Relaxed point defects in Ca2Nb2O7 (P21)

Each is one defect in a periodic cell, named by the atoms that it adds and removes. Nearby atoms may have rearranged, and its site needn't be the most stable one. Unless it was free, the lattice is the bulk crystal's, which may come from another functional.

Mo in place of one Nb atom (Ca32MoNb31O112, charge +1), relaxed in r2SCAN:
176
Lattice="7.6773 -10.9669 -0.0001 7.6773 10.9669 -0.0001 -1.9418 0 13.2896" pbc="T T T"
O 3.058 -4.189 0.782
O 10.73 -4.226 0.79
O 10.742 1.291 0.788
Ca 8.606 -5.451 0.859
O 6.488 -4.312 0.941
Ca 0.943 -0.01 0.878
Ca 8.625 -0.005 0.864
O 6.465 1.166 0.949
O 3.09 1.366 0.88
Ca 8.616 5.486 0.876
O 6.486 6.654 0.943
O 14.202 1.177 0.968
O 6.975 -7.078 1.272
O 6.948 -1.6 1.264
O 6.913 3.873 1.283
O 6.951 9.372 1.259
Ca 4.731 -5.867 1.381
Ca 4.766 -0.427 1.414
Ca 12.418 -0.4 1.384
Ca 4.756 5.112 1.37
O 10.259 -1.459 1.518
O 2.598 -1.429 1.522
O 10.254 4.033 1.53
O 10.207 -7.01 1.59
Nb 2.828 -3.067 2.291
Nb 6.742 -3.101 2.348
Nb 10.506 -3.081 2.297
Mo 2.834 2.415 2.321
Nb 10.509 2.408 2.298
Nb 6.744 7.872 2.346
Nb 6.729 -8.56 2.361
Nb 6.749 2.362 2.357
O 8.633 -3.714 2.582
O 4.789 -2.673 2.63
O 12.465 -2.685 2.624
O 1.044 1.827 2.564
O 8.623 1.776 2.57
O 4.708 2.771 2.603
O 12.481 2.821 2.622
O 8.636 7.267 2.578
O 3.373 -4.901 3.585
O 6.213 -4.903 3.626
O 11.051 -4.931 3.574
O 3.328 0.618 3.578
O 6.186 0.59 3.62
O 11.06 0.581 3.584
O 13.916 0.6 3.625
O 6.21 6.066 3.621
O 2.661 3.215 4.22
O 6.912 3.236 4.242
O 6.97 -7.732 4.254
O 10.335 -2.257 4.269
O 2.651 -2.24 4.267
O 6.944 -2.234 4.252
O 10.333 3.226 4.269
O 6.946 8.732 4.251
Ca 4.772 -3.282 4.987
Ca 4.766 2.191 4.999
Ca 12.454 2.193 4.996
Ca 4.779 7.683 4.982
Nb 6.686 -5.945 5.098
Nb 2.895 -0.46 5.059
Nb 6.684 -0.459 5.094
Nb 10.578 -0.465 5.061
O 8.629 -0.065 5.144
Nb 2.904 5.02 5.068
Nb 6.681 5.024 5.095
Nb 10.579 5.019 5.061
O 8.627 5.405 5.148
Nb 6.687 10.507 5.1
O 8.638 -5.564 5.152
O 0.955 -0.065 5.16
O 4.797 -6.533 5.49
Ca 8.643 -3.19 5.515
O 4.787 -1.035 5.483
O 12.473 -1.042 5.491
Ca 0.981 2.293 5.53
Ca 8.637 2.3 5.52
O 4.787 4.429 5.491
Ca 8.645 7.776 5.517
O 10.905 -4.468 6.342
O 6.351 -9.933 6.378
O 3.226 -4.464 6.354
O 6.353 -4.451 6.366
O 3.224 1.023 6.358
O 6.348 1.034 6.368
O 10.903 1.017 6.357
O 6.345 6.514 6.368
O 7.072 -7.192 6.918
O 2.512 -1.715 6.923
O 7.069 -1.703 6.91
O 10.189 -1.72 6.925
O 2.513 3.754 6.906
O 7.07 3.777 6.912
O 10.191 3.765 6.927
O 7.072 9.26 6.916
Ca 4.771 -5.93 7.772
O 8.627 -3.786 7.788
Ca 4.772 -0.448 7.769
Ca 12.45 -0.446 7.774
O 0.949 1.699 7.798
O 8.625 1.699 7.792
Ca 4.777 5.034 7.772
O 8.625 7.182 7.792
O 4.789 -8.293 8.127
O 4.788 -2.811 8.121
O 4.786 2.673 8.122
O 4.786 8.154 8.124
Nb 6.732 -8.684 8.199
Nb 2.839 -3.203 8.225
Nb 6.734 -3.199 8.195
Nb 10.515 -3.201 8.229
Nb 2.842 2.274 8.224
Nb 6.733 2.283 8.197
Nb 10.516 2.279 8.227
Nb 6.733 7.767 8.2
Ca 8.645 -6.028 8.299
Ca 0.967 -0.541 8.304
Ca 8.644 -0.54 8.304
Ca 8.644 4.942 8.306
O 6.473 -10.457 9.045
O 3.09 -4.987 9.019
O 6.475 -4.978 9.037
O 3.091 0.496 9.02
O 6.472 0.507 9.035
O 10.765 0.494 9.02
O 3.088 5.974 9.012
O 6.472 5.991 9.04
O 7.215 -7.645 9.677
O 2.37 -2.156 9.7
O 7.209 -2.152 9.661
O 10.046 -2.16 9.703
O 2.363 3.321 9.699
O 7.205 3.33 9.665
O 10.047 3.322 9.703
O 7.206 8.817 9.667
O 4.794 -6.451 10.718
O 8.632 -5.412 10.654
O 4.783 -0.957 10.712
O 12.468 -0.956 10.716
O 0.955 0.075 10.656
O 8.633 0.075 10.664
O 4.78 4.518 10.717
O 8.632 5.546 10.667
Nb 6.681 -5.832 10.947
Nb 6.679 -0.347 10.947
Nb 2.917 -5.815 11
Nb -0.996 -0.35 10.953
Nb 2.912 -0.329 11.002
Nb 10.591 -0.324 11.002
Nb 6.678 5.13 10.952
Nb 2.913 5.158 10.995
O 3.163 -4.185 11.764
O 3.141 1.303 11.776
O 10.85 1.298 11.781
Ca 1.002 2.372 11.793
O 3.162 6.782 11.771
Ca 1.007 -3.137 11.901
Ca 8.682 -3.135 11.906
Ca 8.685 2.352 11.905
O 6.469 -4.334 12.032
O 6.467 1.146 12.04
O 6.473 6.628 12.037
O 6.504 -9.819 12.055
O 6.934 -1.566 12.344
Ca 4.814 -8.219 12.423
O 6.963 -7.035 12.365
Ca 4.794 -2.73 12.416
Ca 4.784 2.747 12.421
O 6.923 3.915 12.357
Ca 4.798 8.233 12.416
O 6.938 9.403 12.356
O 2.681 -1.442 12.52
O 10.358 -1.449 12.51
O 2.651 4.042 12.516
O 10.37 4.035 12.517

P in place of one O atom (Ca16Nb16O55P, charge -1), loosely relaxed in r2SCAN:
88
Lattice="7.6773 -5.4834 -0.0001 7.6773 5.4834 -0.0001 -1.9418 0 13.2896" pbc="T T T"
P 3.257 1.271 0.433
O 10.736 1.274 0.776
O 6.45 -4.348 0.937
Ca 0.872 -0.038 0.879
Ca 8.623 -0.021 0.895
O 6.49 1.147 0.959
O 6.98 -1.655 1.307
O 6.914 3.859 1.257
Ca 12.353 -0.459 1.389
O 2.523 -1.507 1.564
Ca 4.864 -0.553 1.594
O 10.2 -1.369 1.708
Nb 10.5 -3.09 2.305
Nb 10.489 2.358 2.318
Nb 6.767 -3.186 2.367
Nb 6.699 2.37 2.355
O 8.622 1.742 2.624
O 8.598 -3.777 2.666
O 4.786 -2.713 2.654
O 4.82 2.854 2.725
O 6.184 0.549 3.627
O 11.062 0.586 3.631
O 13.886 0.557 3.643
O 3.372 0.595 3.65
O 2.658 -2.243 4.294
O 6.916 -2.236 4.274
O 6.982 3.245 4.276
O 10.34 -2.249 4.387
Ca 4.768 -3.294 4.987
Ca 4.764 2.199 5.006
Nb 2.895 -0.469 5.09
Nb 6.684 -0.472 5.11
Nb 10.571 -0.478 5.089
Nb 6.687 4.998 5.113
O 0.952 -0.062 5.205
O 8.622 -0.06 5.176
Ca 8.622 -3.201 5.51
O 4.786 -1.049 5.526
O 12.483 -1.04 5.53
Ca 8.661 2.277 5.515
O 6.349 -4.43 6.376
O 3.237 1.039 6.387
O 6.338 1.042 6.377
O 10.913 1.039 6.387
O 2.5 -1.716 6.936
O 7.072 -1.696 6.919
O 7.078 3.779 6.922
O 10.191 -1.693 6.96
O 8.62 -3.772 7.79
Ca 4.771 -0.447 7.789
Ca 12.431 -0.449 7.788
O 8.623 1.693 7.792
O 4.781 -2.794 8.14
O 4.792 2.68 8.134
Nb 6.713 -3.213 8.163
Nb 2.852 2.263 8.197
Nb 6.736 2.281 8.186
Nb 10.51 2.286 8.221
Ca 0.966 -0.535 8.287
Ca 8.642 -0.547 8.311
O 6.473 -4.983 9
O 3.064 0.476 8.97
O 6.482 0.503 9.023
O 10.754 0.501 9.01
O 2.363 -2.155 9.699
O 7.207 -2.171 9.651
O 10.032 -2.151 9.669
O 7.21 3.314 9.659
O 0.946 0.085 10.594
O 4.779 -0.962 10.658
O 8.623 0.038 10.665
O 4.78 4.51 10.65
Nb -1.005 -0.355 10.924
Nb 6.638 -0.306 10.946
Nb 2.898 -0.31 10.994
Nb 10.612 -0.286 10.98
Ca 8.639 -2.957 11.435
O 3.309 1.364 11.523
O 10.839 1.347 11.742
O 6.347 -4.335 11.923
O 6.469 1.18 12.04
Ca 8.694 2.378 11.962
O 6.909 -1.537 12.324
O 6.919 3.931 12.344
Ca 4.797 -2.703 12.433
Ca 4.776 2.77 12.435
O 2.747 -1.432 12.514
O 10.383 -1.399 12.475

P in place of one O atom (Ca16Nb16O55P, charge +1), loosely relaxed in r2SCAN:
88
Lattice="7.6773 -5.4834 -0.0001 7.6773 5.4834 -0.0001 -1.9418 0 13.2896" pbc="T T T"
P 3.668 1.199 0.307
Ca 0.939 -0.074 0.794
O 10.721 1.267 0.779
O 6.496 -4.357 0.911
Ca 8.624 -0.02 0.913
O 6.51 1.146 0.992
O 6.953 3.861 1.21
O 6.989 -1.668 1.324
Ca 12.419 -0.414 1.374
O 2.584 -1.468 1.591
O 10.281 -1.422 1.592
Ca 4.975 -0.551 1.929
Nb 10.609 -3.086 2.223
Nb 10.533 2.375 2.306
Nb 6.836 -3.225 2.353
Nb 6.776 2.403 2.357
O 8.732 -3.807 2.451
O 8.66 1.756 2.636
O 4.831 -2.776 2.657
O 4.874 2.87 2.718
O 3.414 0.585 3.602
O 6.234 0.568 3.649
O 11.062 0.573 3.611
O 13.949 0.563 3.622
O 6.988 -2.234 4.234
O 10.365 -2.244 4.242
O 2.686 -2.231 4.295
O 7.004 3.261 4.272
Ca 4.793 -3.293 4.984
Ca 4.795 2.204 5.003
Nb 2.903 -0.461 5.074
Nb 6.72 -0.484 5.131
Nb 10.594 -0.488 5.063
Nb 6.714 5.008 5.113
O 8.652 -0.074 5.181
O 0.974 -0.025 5.19
Ca 8.675 -3.17 5.529
O 4.807 -1.035 5.496
O 12.492 -1.022 5.508
Ca 8.677 2.262 5.495
O 6.357 -4.417 6.373
O 3.238 1.031 6.401
O 6.367 1.047 6.381
O 10.906 1.062 6.387
O 2.508 -1.687 6.938
O 7.076 -1.694 6.902
O 10.192 -1.695 6.921
O 7.08 3.794 6.903
O 8.618 -3.748 7.818
Ca 4.737 -0.411 7.773
Ca 12.409 -0.433 7.77
O 8.621 1.718 7.804
Nb 6.69 -3.208 8.146
O 4.763 -2.764 8.131
O 4.783 2.708 8.118
Nb 2.842 2.294 8.217
Nb 6.72 2.299 8.167
Nb 10.507 2.283 8.187
Ca 0.934 -0.514 8.253
Ca 8.619 -0.532 8.299
O 6.435 -4.961 8.995
O 6.443 0.525 9.035
O 10.736 0.523 9.019
O 3.108 0.582 9.118
O 7.126 -2.128 9.639
O 7.195 3.341 9.636
O 2.372 -2.089 9.704
O 9.996 -2.147 9.699
O 0.888 0.087 10.558
O 8.583 0.048 10.686
O 4.737 4.481 10.653
O 4.684 -0.801 10.796
Nb 6.606 -0.261 10.948
Nb 6.603 5.093 10.894
Nb 2.756 -0.47 10.981
Nb 10.566 -0.294 10.991
Ca 8.429 -2.96 11.404
O 10.814 1.333 11.748
O 6.386 -4.339 11.917
Ca 8.615 2.302 11.972
O 6.423 1.208 12.054
O 2.671 1.226 12.212
O 6.854 -1.52 12.319
O 6.895 3.909 12.314
Ca 4.687 2.726 12.439
Ca 4.774 -2.721 12.453
O 2.599 -1.535 12.464
O 10.369 -1.418 12.482

P in place of one O atom (Ca16Nb16O55P, charge +3), loosely relaxed in r2SCAN:
88
Lattice="7.6773 -5.4834 -0.0001 7.6773 5.4834 -0.0001 -1.9418 0 13.2896" pbc="T T T"
O 10.689 1.25 0.739
O 3.032 1.267 0.765
O 6.485 -4.341 0.915
Ca 0.928 -0.015 0.857
Ca 8.572 -0.03 0.872
O 6.402 1.169 0.939
O 6.895 -1.605 1.213
O 6.946 3.87 1.325
Ca 12.406 -0.416 1.416
O 2.546 -1.481 1.503
O 10.243 -1.455 1.472
Ca 4.698 -0.423 1.461
Nb 10.464 2.357 2.232
Nb 6.672 -3.1 2.282
Nb 10.497 -3.065 2.254
Nb 6.709 2.346 2.363
O 8.592 -3.65 2.632
O 4.737 -2.714 2.599
O 8.599 1.739 2.591
O 4.744 2.802 2.636
O 3.271 0.597 3.648
O 6.137 0.604 3.636
O 11.042 0.589 3.58
O 13.921 0.614 3.664
O 2.631 -2.263 4.243
O 6.803 -2.155 4.193
O 10.312 -2.198 4.24
O 6.881 3.221 4.27
Ca 4.773 -3.269 4.974
Ca 8.491 -3.336 5.031
Nb 2.845 -0.572 5.035
Nb 10.537 -0.449 5.024
Ca 4.73 2.195 4.975
Nb 6.677 -0.422 5.092
O 8.603 -0.009 5.119
Nb 6.633 4.968 5.096
O 0.92 -0.177 5.212
O 12.426 -1.034 5.534
O 4.727 -0.944 5.54
Ca 8.602 2.306 5.499
O 6.423 -4.415 6.369
O 10.901 1.026 6.39
O 6.321 1.061 6.401
O 2.966 1.255 6.365
O 10.004 -1.79 6.879
O 2.542 -1.707 6.931
O 7.076 -1.697 6.875
O 7.07 3.781 6.92
P 2.203 2.204 7.42
Ca 4.807 -0.488 7.797
Ca 12.494 -0.4 7.779
O 8.647 1.68 7.786
Nb 6.696 -3.176 8.106
O 4.809 -2.841 8.123
Nb 10.513 2.227 8.19
Nb 6.78 2.283 8.176
O 4.841 2.765 8.186
Ca 0.993 -0.533 8.274
Ca 8.617 -0.556 8.356
O 6.63 -4.961 8.976
O 3.128 0.416 9.013
O 10.78 0.494 9.043
O 6.422 0.55 9.074
Nb 3.537 2.277 9.528
O 7.204 -2.141 9.574
O 7.284 3.329 9.65
O 2.417 -2.136 9.693
O 9.819 -2.044 9.909
O 4.699 4.291 10.561
O 4.785 -1.022 10.721
O 0.958 0.017 10.709
O 8.616 0.153 10.711
Nb 6.653 5.055 10.889
Nb 2.887 -0.511 10.956
Nb 6.668 -0.364 10.961
Nb 10.543 -0.285 11.062
O 3.296 1.382 11.391
O 10.828 1.352 11.778
O 6.406 -4.407 11.94
Ca 8.635 -3.159 11.933
Ca 8.609 2.318 11.919
O 6.404 1.116 12.047
O 6.944 -1.603 12.327
O 6.874 3.898 12.33
Ca 4.831 -2.761 12.405
O 2.677 -1.42 12.549
O 10.409 -1.416 12.565
Ca 4.802 2.759 12.552

P in place of one O atom (Ca16Nb16O55P, atomic moments summing to 0.6 μB), loosely relaxed in r2SCAN:
88
Lattice="7.6773 -5.4834 -0.0001 7.6773 5.4834 -0.0001 -1.9418 0 13.2896" pbc="T T T"
P 3.299 1.184 0.458
Ca 0.826 -0.05 0.846
O 10.732 1.31 0.785
O 6.465 -4.337 0.937
Ca 8.639 0.014 0.872
O 6.503 1.154 0.962
O 6.888 3.871 1.24
O 7.021 -1.653 1.32
Ca 12.379 -0.42 1.366
O 2.591 -1.412 1.559
O 10.245 -1.419 1.611
Ca 4.971 -0.541 1.672
Nb 10.494 2.426 2.303
Nb 6.765 -3.181 2.373
Nb 10.479 -3.044 2.388
Nb 6.704 2.388 2.353
O 8.632 -3.786 2.635
O 8.631 1.803 2.592
O 4.805 -2.71 2.653
O 4.802 2.863 2.706
O 3.382 0.602 3.649
O 6.197 0.553 3.616
O 11.039 0.587 3.609
O 13.895 0.562 3.634
O 2.666 -2.242 4.283
O 6.944 -2.24 4.263
O 6.968 3.242 4.267
O 10.323 -2.259 4.36
Ca 4.773 -3.292 4.99
Ca 4.777 2.199 5.02
Nb 2.898 -0.466 5.093
Nb 6.69 -0.472 5.112
Nb 10.576 -0.454 5.09
Nb 6.689 5.001 5.112
O 0.954 -0.066 5.192
O 8.628 -0.058 5.161
Ca 8.621 -3.2 5.538
O 4.795 -1.047 5.509
O 12.477 -1.037 5.51
Ca 8.659 2.288 5.512
O 6.352 -4.433 6.369
O 3.233 1.032 6.383
O 6.349 1.037 6.367
O 10.911 1.032 6.372
O 2.507 -1.718 6.931
O 7.07 -1.701 6.911
O 10.196 -1.697 6.944
O 7.075 3.777 6.911
O 8.618 -3.774 7.798
Ca 4.77 -0.453 7.787
Ca 12.424 -0.462 7.787
O 8.626 1.693 7.784
O 4.777 -2.8 8.126
O 4.793 2.672 8.119
Nb 6.705 -3.22 8.162
Nb 2.851 2.261 8.199
Nb 6.736 2.277 8.184
Nb 10.506 2.283 8.231
Ca 8.641 -0.55 8.303
Ca 0.965 -0.538 8.284
O 6.464 -4.985 9.001
O 3.071 0.482 8.978
O 6.483 0.5 9.016
O 10.755 0.502 9.015
O 7.2 -2.175 9.648
O 2.359 -2.158 9.703
O 10.026 -2.157 9.668
O 7.205 3.312 9.655
O 0.937 0.068 10.597
O 4.779 -0.953 10.656
O 8.621 0.036 10.653
O 4.769 4.494 10.659
Nb -1.016 -0.373 10.918
Nb 6.643 -0.312 10.941
Nb 2.898 -0.322 10.992
Nb 10.594 -0.309 10.99
Ca 8.602 -3.004 11.406
O 3.228 1.359 11.575
O 10.836 1.313 11.767
O 6.359 -4.347 11.929
Ca 8.698 2.375 11.942
O 6.47 1.174 12.036
O 6.917 -1.545 12.32
O 6.914 3.922 12.347
Ca 4.796 -2.707 12.424
Ca 4.767 2.749 12.414
O 2.745 -1.439 12.505
O 10.345 -1.438 12.48

P in place of one O atom (Ca16Nb16O55P, charge +2, atomic moments summing to 0.9 μB), loosely relaxed in r2SCAN:
88
Lattice="7.6773 -5.4834 -0.0001 7.6773 5.4834 -0.0001 -1.9418 0 13.2896" pbc="T T T"
P 11.023 -2.445 0.213
Ca 0.829 -0.111 0.803
O 10.73 1.344 0.814
O 6.485 -4.319 0.926
Ca 8.663 0.017 0.891
O 6.476 1.146 1.006
O 7.031 -1.625 1.275
O 6.929 3.851 1.331
O 10.365 -1.495 1.359
Ca 4.958 -0.548 1.449
O 2.685 -1.296 1.51
Ca 12.51 -0.254 1.724
O 8.788 -3.774 2.279
Nb 6.872 -3.143 2.33
Nb 10.555 2.525 2.278
Nb 6.799 2.35 2.418
O 4.847 -2.693 2.583
O 8.686 1.83 2.593
Nb 2.988 2.257 2.64
O 4.848 2.864 2.818
O 3.415 0.622 3.609
O 11.074 0.618 3.595
O 13.943 0.585 3.595
O 6.25 0.586 3.657
O 7.029 -2.26 4.21
O 10.173 -2.124 4.166
O 2.691 -2.229 4.267
O 6.989 3.245 4.305
Ca 4.827 -3.275 4.928
Nb 6.719 -0.501 5.115
Nb 10.596 -0.384 5.098
O 0.957 -0.01 5.141
Ca 4.881 2.19 5.149
Nb 6.734 5.015 5.107
Nb 2.888 -0.525 5.215
O 8.646 -0.036 5.187
O 4.83 -1.032 5.493
O 12.451 -1.028 5.458
Ca 8.668 2.278 5.514
Ca 8.668 -3.161 5.601
O 6.325 -4.445 6.371
O 6.386 1.009 6.409
O 3.219 1.059 6.38
O 10.904 1.071 6.378
O 2.516 -1.66 6.928
O 7.077 -1.736 6.864
O 10.188 -1.712 6.91
O 7.043 3.797 6.909
O 8.608 -3.788 7.848
Ca 12.435 -0.467 7.753
O 8.616 1.685 7.792
Ca 4.77 -0.496 7.861
Nb 6.656 -3.251 8.121
O 4.756 -2.853 8.123
O 4.774 2.675 8.099
Nb 6.729 2.247 8.166
Nb 2.848 2.256 8.219
Nb 10.481 2.274 8.242
Ca 0.924 -0.551 8.33
Ca 8.586 -0.581 8.298
O 3.045 0.503 9.038
O 6.431 -4.998 9.068
O 10.75 0.447 9.113
O 6.469 0.507 9.051
O 7.082 -2.113 9.566
O 2.356 -2.197 9.725
O 9.998 -2.185 9.705
O 7.168 3.282 9.666
O 4.699 -0.939 10.642
O 0.893 -0.091 10.645
O 8.588 -0.076 10.767
O 4.68 4.35 10.828
Nb 6.574 -0.354 10.95
Nb 10.535 -0.348 10.931
Nb 6.576 4.944 10.925
Nb 2.843 -0.357 11.041
Ca 8.334 -3.297 11.086
O 10.786 1.21 11.793
O 2.973 1.296 11.803
Ca 8.659 2.31 11.941
O 6.414 -4.466 11.96
O 6.444 1.123 12.073
O 6.767 -1.618 12.294
Ca 4.766 -2.798 12.383
O 6.89 3.817 12.384
Ca 4.722 2.635 12.497
O 2.709 -1.488 12.553
O 10.331 -1.547 12.914

Ag in place of one Ca atom (AgCa15Nb16O56, charge +1), loosely relaxed in r2SCAN:
88
Lattice="7.6773 -5.4834 -0.0001 7.6773 5.4834 -0.0001 -1.9418 0 13.2896" pbc="T T T"
O 3.09 1.304 0.763
O 10.735 1.337 0.806
O 6.438 -4.301 0.927
Ca 0.933 -0.002 0.879
Ca 8.616 0.041 0.887
O 6.489 1.22 0.965
O 6.892 3.934 1.248
O 6.966 -1.593 1.251
Ca 4.782 -0.383 1.401
Ca 12.359 -0.391 1.354
O 2.614 -1.383 1.545
O 10.221 -1.44 1.548
Nb 6.743 -3.108 2.317
Nb 10.483 -3.095 2.271
Nb 10.516 2.476 2.314
Nb 6.713 2.458 2.356
O 8.625 -3.741 2.484
O 8.627 1.889 2.593
O 4.827 -2.604 2.673
O 4.742 2.863 2.668
O 11.111 0.624 3.527
O 3.347 0.639 3.619
O 6.144 0.612 3.561
O 13.909 0.638 3.652
O 10.199 -2.252 4.3
O 2.712 -2.221 4.302
O 7.075 -2.235 4.27
O 6.881 3.272 4.279
Ca 4.829 -3.229 5.009
Nb 6.659 -0.336 5.047
Nb 10.602 -0.332 5.013
O 8.629 0.093 5.044
Ca 4.721 2.251 5.006
Nb 2.881 -0.408 5.085
Nb 6.702 5.077 5.111
O 0.952 -0.161 5.216
O 4.844 -1.015 5.468
O 12.414 -1.017 5.461
Ca 8.64 2.41 5.528
Ag 8.633 -2.464 5.572
O 10.887 1.048 6.326
O 6.364 1.061 6.343
O 6.243 -4.501 6.439
O 3.327 0.972 6.43
O 7.173 -1.762 6.836
O 10.078 -1.773 6.847
O 7.024 3.782 6.95
O 2.551 -1.718 6.962
O 8.623 -3.851 7.838
Ca 4.756 -0.494 7.78
Ca 12.474 -0.483 7.772
O 8.622 1.717 7.799
O 4.808 -2.823 8.106
O 4.759 2.671 8.102
Nb 6.743 -3.315 8.207
Nb 2.83 2.163 8.231
Nb 6.717 2.276 8.213
Nb 10.527 2.272 8.242
Ca 0.962 -0.601 8.328
Ca 8.635 -0.543 8.333
O 3.088 0.455 9.05
O 6.464 0.479 9.003
O 10.767 0.458 8.974
O 6.47 -5.013 9.071
O 7.172 -2.158 9.604
O 10.068 -2.175 9.641
O 2.376 -2.191 9.727
O 7.196 3.293 9.694
O 8.627 0.046 10.642
O 4.776 -0.983 10.711
O 0.952 0.023 10.672
O 4.794 4.491 10.711
Nb 6.671 -0.371 10.943
Nb -0.993 -0.409 10.994
Nb 2.905 -0.379 11.043
Nb 10.593 -0.358 10.974
O 10.848 1.27 11.738
O 3.154 1.263 11.781
Ca 8.681 -3.165 11.904
Ca 8.688 2.306 11.916
O 6.478 -4.373 12.049
O 6.464 1.127 12.026
O 6.944 -1.587 12.328
Ca 4.808 -2.757 12.408
Ca 4.774 2.726 12.424
O 6.932 3.874 12.392
O 2.687 -1.488 12.547
O 10.333 -1.47 12.482

Ag in place of one Ca atom (AgCa15Nb16O56, charge +3), loosely relaxed in r2SCAN:
88
Lattice="7.6773 -5.4834 -0.0001 7.6773 5.4834 -0.0001 -1.9418 0 13.2896" pbc="T T T"
O 3.307 1.04 0.818
O 10.714 1.177 0.846
O 6.543 -4.377 0.882
Ca 0.979 -0.113 0.888
Ca 8.612 -0.022 0.884
O 6.488 1.144 0.869
O 6.997 -1.678 1.24
O 6.911 3.835 1.186
Ca 12.414 -0.436 1.352
O 2.639 -1.552 1.468
O 10.254 -1.579 1.452
Ca 4.89 -0.557 1.533
Nb 6.779 -3.198 2.31
Nb 6.736 2.337 2.298
Nb 10.523 2.347 2.333
Nb 10.527 -3.066 2.441
O 8.71 -3.816 2.474
O 4.831 -2.746 2.606
O 8.619 1.775 2.603
O 4.792 2.797 2.617
O 6.224 0.543 3.563
O 11.051 0.542 3.623
O 3.396 0.554 3.551
O 13.904 0.579 3.586
O 7.017 -2.253 4.195
O 10.311 -2.278 4.246
O 6.906 3.255 4.199
O 2.686 -2.277 4.284
Ca 4.841 -3.292 4.957
Nb 2.907 -0.471 5.038
Ca 4.83 2.185 5.03
Nb 6.706 -0.494 5.051
Nb 10.579 -0.49 5.101
O 0.963 -0.078 5.125
Nb 6.693 5.019 5.06
O 8.661 -0.066 5.157
Ca 8.58 2.277 5.416
O 4.816 -1.042 5.451
O 12.467 -1.032 5.491
Ca 8.622 -3.212 5.567
O 6.404 1.03 6.323
O 6.377 -4.466 6.374
O 3.217 0.997 6.361
O 10.938 1.071 6.391
O 7.092 3.778 6.843
O 2.519 -1.68 6.933
O 7.079 -1.716 6.863
O 10.191 -1.7 6.878
Ca 4.771 -0.4 7.714
O 8.635 -3.737 7.845
Ca 12.494 -0.462 7.784
O 8.635 1.721 7.774
Nb 10.563 2.216 8.018
O 4.805 2.67 8.013
O 4.779 -2.753 8.108
Nb 6.748 2.33 8.137
Nb 6.73 -3.146 8.202
Ca 0.91 -0.494 8.174
Nb 2.858 2.297 8.225
Ca 8.638 -0.539 8.252
O 10.787 0.524 9.036
O 6.437 0.557 8.995
O 6.43 -4.905 9.08
O 3.154 0.574 9.141
O 10.163 -2.056 9.628
O 7.136 -2.022 9.609
O 7.124 3.441 9.589
O 2.394 -2.238 9.716
O 1 -0.018 10.541
O 8.601 0.17 10.612
O 4.764 -0.839 10.762
Nb 2.813 -0.741 10.768
Nb 6.683 -0.195 10.843
O 12.474 -0.811 10.875
Nb -0.909 -0.274 10.938
Nb 10.575 -0.265 10.936
O 10.793 1.292 11.849
O 6.448 1.22 12.024
O 6.791 -4.21 12.1
Ca 8.645 2.306 12.104
Ag 8.416 -2.787 12.265
O 6.914 -1.473 12.284
O 6.916 3.946 12.31
Ca 4.86 -2.768 12.411
O 10.095 -1.507 12.394
Ca 4.799 2.792 12.394
O 2.706 -1.444 12.483
O 2.027 1.367 12.878

Ag in place of one Ca atom (AgCa15Nb16O56, charge +2, atomic moments summing to 0.9 μB), loosely relaxed in r2SCAN:
88
Lattice="7.6773 -5.4834 -0.0001 7.6773 5.4834 -0.0001 -1.9418 0 13.2896" pbc="T T T"
O 3.031 1.335 0.794
O 10.721 1.323 0.771
Ca 0.936 0.028 0.883
Ca 8.616 0.037 0.873
O 6.492 -4.27 0.954
O 6.511 1.209 0.952
O 6.935 3.928 1.248
O 6.949 -1.561 1.272
Ca 4.755 -0.365 1.318
Ca 12.409 -0.372 1.387
O 2.604 -1.394 1.483
O 10.242 -1.401 1.557
Nb 6.743 -3.052 2.349
Nb 10.496 -3.038 2.3
Nb 6.73 2.448 2.335
Nb 10.518 2.469 2.261
O 4.792 -2.64 2.623
O 4.777 2.845 2.629
O 8.627 -3.661 2.657
O 8.637 1.878 2.654
O 3.374 0.632 3.615
O 6.2 0.629 3.622
O 11.058 0.628 3.574
O 13.872 0.621 3.641
O 2.713 -2.178 4.261
O 6.911 -2.198 4.309
O 10.35 -2.203 4.336
O 6.881 3.304 4.261
Ca 4.783 -3.23 4.971
Nb 10.578 -0.398 5.031
Ca 4.767 2.251 4.978
Nb 2.917 -0.411 5.07
Nb 6.676 -0.401 5.067
O 8.626 -0.018 5.112
Nb 6.658 5.076 5.1
O 0.95 -0.106 5.192
Ca 8.646 2.326 5.297
Ca 8.634 -3.21 5.488
O 4.799 -1.007 5.584
O 12.456 -1.005 5.578
O 6.395 -4.36 6.372
O 3.181 1.111 6.373
O 6.304 1.067 6.378
O 10.941 1.063 6.357
O 2.515 -1.717 6.952
O 7.178 -1.582 7.041
O 10.072 -1.588 7.039
O 7.056 3.781 6.951
O 8.627 1.794 7.588
O 8.625 -3.804 7.799
Ca 12.345 -0.465 7.845
Ca 4.878 -0.465 7.85
Ag 8.632 -0.531 8.029
Nb 6.689 2.295 8.138
O 4.806 -2.874 8.164
Nb 10.554 2.295 8.164
O 4.763 2.615 8.163
Nb 6.762 -3.302 8.284
Ca 0.958 -0.58 8.318
Nb 2.806 2.186 8.3
O 6.883 0.384 8.926
O 10.356 0.382 8.906
O 6.496 -5.053 9.001
O 3.068 0.437 9
O 2.367 -2.214 9.667
O 7.207 3.242 9.654
O 7.177 -2.322 9.785
O 10.083 -2.304 9.805
O 4.803 -0.903 10.531
O 12.452 -0.945 10.537
O 0.95 -0.019 10.642
O 8.636 -0.022 10.89
Nb 2.912 -0.399 11.001
Nb 6.71 -0.422 10.96
Nb 10.561 -0.406 10.997
Nb 6.671 5.047 10.961
O 10.908 1.267 11.625
O 3.126 1.212 11.809
Ca 8.662 -3.168 11.897
Ca 8.688 2.27 11.876
O 6.478 -4.405 12.02
O 6.421 1.108 11.967
Ca 4.811 -2.794 12.416
O 6.87 -1.602 12.387
Ca 4.765 2.695 12.409
O 6.881 3.846 12.351
O 2.739 -1.534 12.488
O 10.427 -1.472 12.538
